Relaxed structures: P2/c InTaO4(110) on R-3 MnTiO3(10-14)

1 cell of InTaO4(110) on 1 of MnTiO3(10-14), with [001] along [1-210]; the film is strained by +0.6% and −1.3% in the plane and +0.5% along its normal. The learned potential PET-MAD placed the film on the substrate, for up to three pairs of terminations. DFT then relaxed up to 6 Å on each side of the interface, with the rest of the substrate held and the rest of the film rigid, and the same atoms of each slab alone.

The interface (10 In, 14 Mn, 82 O, 10 Ta and 14 Ti atoms), relaxed in r2SCAN+rVV10:
130
Lattice="5.113 0 0 0 7.5555 0 0 0 51.2" pbc="T T F"
O 1.53 0.276 6.593
O 4.293 1.34 7.247
O 0.657 5.157 7.284
Ti 0.183 6.928 7.566
Mn 0.107 3.09 7.713
Ti 2.657 0.873 7.869
Mn 2.469 4.791 8.137
O 1.964 2.699 8.239
O 3.449 6.571 8.178
O 1.034 7.467 9.078
O 4.101 3.838 9.192
O 3.276 1.127 9.939
O 1.705 4.784 10.006
Ti 2.577 2.808 10.233
Mn 2.579 6.68 10.248
Mn 0.014 0.623 10.672
Ti 0.009 4.409 10.68
O 0.872 2.477 10.948
O 4.415 6.118 10.974
O 3.574 3.412 11.718
O 1.557 7.299 11.894
O 4.236 0.664 12.629
O 0.68 4.62 12.588
Ti 0 6.348 12.902
Mn 0 2.523 12.962
Mn 2.557 4.114 13.335
Ti 2.557 0.289 13.394
O 1.876 2.017 13.709
O 3.433 5.972 13.668
O 0.999 6.893 14.403
O 4.114 3.204 14.657
O 3.237 0.525 15.351
O 1.679 4.124 15.392
Ti 2.557 2.253 15.665
Mn 2.557 5.983 15.725
Mn 0 0.018 16.098
Ti 0 3.749 16.158
O 0.877 1.877 16.431
O 4.433 5.477 16.472
O 3.556 2.798 17.166
O 1.557 6.664 17.42
O 0.68 3.985 18.114
O 4.236 0.029 18.155
Ti 0 5.713 18.428
Mn 0 1.887 18.488
Mn 2.557 3.479 18.861
Ti 2.557 7.209 18.921
O 1.876 1.381 19.235
O 3.433 5.337 19.194
O 1.007 6.259 19.911
O 4.1 2.573 20.155
O 1.681 3.503 20.9
O 3.242 7.457 20.858
Ti 2.555 1.614 21.153
Mn 2.553 5.355 21.236
Ti 5.104 3.167 21.632
Mn 0.001 6.928 21.58
O 0.867 1.24 21.874
O 4.431 4.863 21.925
O 3.557 2.165 22.663
O 1.546 6.063 22.883
O 0.616 3.328 23.584
O 4.258 6.99 23.645
Mn 0.048 1.255 23.825
Ti 0.018 5.12 23.957
Mn 2.523 2.927 24.227
Ti 2.562 6.62 24.393
O 1.857 0.798 24.644
O 3.442 4.748 24.619
O 1.071 5.538 25.341
O 2.139 2.82 26.199
O 3.066 6.893 26.314
Ta 2.196 1.003 26.822
In 2.496 4.829 26.827
O 0.525 0.496 27.25
O 4.312 4.09 27.441
O 3.079 1.303 28.451
O 1.473 5.166 28.618
In 4.886 0.408 29.195
Ta 4.938 4.182 29.153
O 0.594 2.455 29.355
O 3.989 6.079 29.392
O 3.299 3.834 30.224
O 1.568 7.448 30.264
In 2.336 1.978 30.477
Ta 2.361 5.74 30.464
O 0.753 4.753 31.002
O 4.106 0.981 31.163
O 3.097 5.857 32.196
O 1.382 2.075 32.363
Ta 4.87 1.078 32.894
In 4.872 4.857 32.866
O 3.922 2.992 33.113
O 0.531 6.921 33.086
O 3.244 0.743 33.963
O 1.523 4.367 33.99
Ta 2.299 2.655 34.184
In 2.297 6.43 34.212
O 0.67 1.66 34.713
O 4.069 5.43 34.883
O 3.032 2.747 35.925
O 1.316 6.521 36.092
In 4.806 1.747 36.595
Ta 4.805 5.523 36.623
O 0.466 3.811 36.815
O 3.857 7.437 36.842
O 1.458 1.256 37.719
O 3.178 5.188 37.691
In 2.232 3.32 37.941
Ta 2.234 7.1 37.913
O 0.605 6.106 38.442
O 4.003 2.319 38.612
O 3.004 7.188 39.638
O 1.236 3.41 39.808
Ta 4.735 2.429 40.348
In 4.768 6.181 40.318
O 0.422 0.727 40.533
O 3.799 4.338 40.6
O 3.093 2.081 41.388
O 1.41 5.696 41.409
In 2.21 0.193 41.597
Ta 2.151 3.966 41.655
O 0.48 3.029 42.21
O 4.049 6.904 42.317
O 2.738 3.993 43.397
O 1.516 7.541 43.536
In 4.591 3.393 44.032
Ta 4.908 7.175 43.95
O 4.419 1.354 44.601
O 4.909 5.412 44.671

The strained slab of P2/c InTaO4(110) alone (10 In, 40 O and 10 Ta atoms), relaxed in r2SCAN+rVV10:
60
Lattice="5.113 0 0 0 7.5555 0 0 0 32" pbc="T T F"
O 2.209 2.774 6.718
O 2.705 6.828 6.795
Ta 2.216 1.012 7.441
In 2.513 4.794 7.354
O 0.495 0.643 7.856
O 4.363 4.19 7.995
O 3.061 1.282 9.079
O 1.512 5.156 9.191
Ta 4.954 4.213 9.739
In 4.906 0.434 9.798
O 0.586 2.485 9.982
O 4.016 6.102 10.005
O 3.313 3.846 10.803
O 1.575 7.454 10.874
In 2.343 1.997 11.082
Ta 2.378 5.752 11.054
O 0.763 4.767 11.586
O 4.108 0.99 11.765
O 3.105 5.862 12.792
O 1.389 2.08 12.959
Ta 4.878 1.083 13.49
In 4.879 4.862 13.463
O 3.93 2.997 13.709
O 0.539 6.926 13.682
O 3.251 0.747 14.559
O 1.531 4.371 14.587
Ta 2.307 2.659 14.78
In 2.305 6.435 14.808
O 0.678 1.665 15.309
O 4.076 5.434 15.479
O 3.04 2.752 16.521
O 1.324 6.525 16.688
In 4.814 1.752 17.192
Ta 4.812 5.528 17.219
O 0.474 3.816 17.412
O 3.864 7.442 17.438
O 1.465 1.261 18.316
O 3.186 5.193 18.288
In 2.24 3.325 18.537
Ta 2.241 7.105 18.509
O 0.612 6.11 19.038
O 4.011 2.324 19.208
O 3.012 7.192 20.234
O 1.244 3.414 20.405
Ta 4.743 2.434 20.944
In 4.775 6.186 20.914
O 0.43 0.732 21.129
O 3.807 4.343 21.197
O 3.101 2.086 21.985
O 1.417 5.7 22.006
In 2.218 0.198 22.193
Ta 2.159 3.971 22.251
O 0.487 3.033 22.806
O 4.057 6.909 22.914
O 2.746 3.998 23.993
O 1.524 7.546 24.132
Ta 4.916 7.179 24.547
In 4.599 3.397 24.628
O 4.427 1.358 25.198
O 4.917 5.417 25.267
